Relaxed structures from a DFT study of a free-standing (110) film of 16 cation layers cut from polar orthorhombic (Pca21) Hf0.5Zr0.5O2; polar axis c, Hf and Zr in alternate planes, bare

They can include metastable forms, forms that only their symmetry keeps from distorting, and reference structures, such as a clean host or a free molecule. Many lattices were held, and may come from another functional. Learned potentials proposed many of the starting structures, and made any amorphous part.

A film (16 Hf, 64 O and 16 Zr atoms), relaxed in r2SCAN+rVV10:
96
Lattice="5.0607 0 0 0 7.2744 0 0 0 41.6" pbc="T T F"
O 2.882 0.889 7.016
O 0.043 5.288 6.995
O 2.486 5.381 7.171
Zr 1.232 3.684 7.409
O 0.41 1.75 7.525
Hf 1.316 7.028 7.481
O 3.045 3.294 8.304
Hf 3.781 5.241 8.742
Zr 3.751 1.437 8.755
O 5.033 6.921 9.094
O 0.501 4.075 9.193
O 2.486 6.979 9.198
O 5.048 1.808 10.587
O 3.071 4.657 10.603
O 2.511 1.903 10.704
Zr 1.22 0.093 10.892
Hf 1.268 3.554 11.039
O 0.564 5.518 11.487
O 3.09 7.052 11.923
Hf 3.778 1.722 12.403
Zr 3.777 5.241 12.538
O 5.05 3.381 12.72
O 0.535 0.653 12.805
O 2.521 3.51 12.807
O 3.078 1.169 14.245
O 5.05 5.578 14.24
O 2.519 5.697 14.352
Zr 1.245 3.853 14.504
Hf 1.26 0.091 14.626
O 0.58 2.037 15.145
O 3.106 3.562 15.551
Hf 3.785 5.509 16.063
Zr 3.78 1.75 16.191
O 5.052 7.172 16.336
O 2.523 0.025 16.442
O 0.548 4.438 16.437
O 5.051 2.084 17.88
O 3.079 4.948 17.887
O 2.52 2.209 17.989
Zr 1.248 0.359 18.128
Hf 1.256 3.875 18.258
O 0.574 5.822 18.773
O 3.105 0.07 19.187
Hf 3.785 2.016 19.703
Zr 3.78 5.533 19.832
O 5.051 3.682 19.971
O 0.548 0.945 20.072
O 2.522 3.809 20.081
O 3.078 1.456 21.525
O 5.052 5.866 21.517
O 2.52 5.993 21.626
Zr 1.249 4.14 21.766
Hf 1.255 0.384 21.894
O 0.572 2.331 22.409
O 3.105 3.853 22.823
Hf 3.786 5.8 23.339
Zr 3.778 2.041 23.469
O 5.05 0.191 23.607
O 2.52 0.318 23.718
O 0.548 4.727 23.71
O 5.052 2.376 25.156
O 3.077 5.239 25.161
O 2.521 2.505 25.261
Zr 1.248 0.651 25.407
Hf 1.254 4.167 25.534
O 0.573 6.114 26.044
O 3.11 0.366 26.451
Hf 3.789 2.311 26.971
Zr 3.774 5.823 27.094
O 5.048 3.979 27.244
O 0.546 1.232 27.353
O 2.519 4.1 27.359
O 3.063 1.749 28.793
O 5.049 6.167 28.791
O 2.518 6.296 28.877
Zr 1.246 4.435 29.059
Hf 1.247 0.68 29.194
O 0.557 2.625 29.672
O 3.093 4.159 30.109
Hf 3.796 6.123 30.558
Zr 3.749 2.309 30.706
O 5.039 0.499 30.892
O 2.517 0.595 31.012
O 0.538 5.02 30.995
O 5.014 2.699 32.399
O 3.03 5.6 32.404
O 2.501 2.756 32.504
Zr 1.219 0.967 32.844
Hf 1.25 4.436 32.854
O 0.512 6.384 33.292
O 2.943 0.653 34.07
Hf 3.845 2.65 34.118
Zr 3.761 5.991 34.188
O 5.015 4.296 34.425
O 0.353 1.517 34.583
O 2.574 4.388 34.605
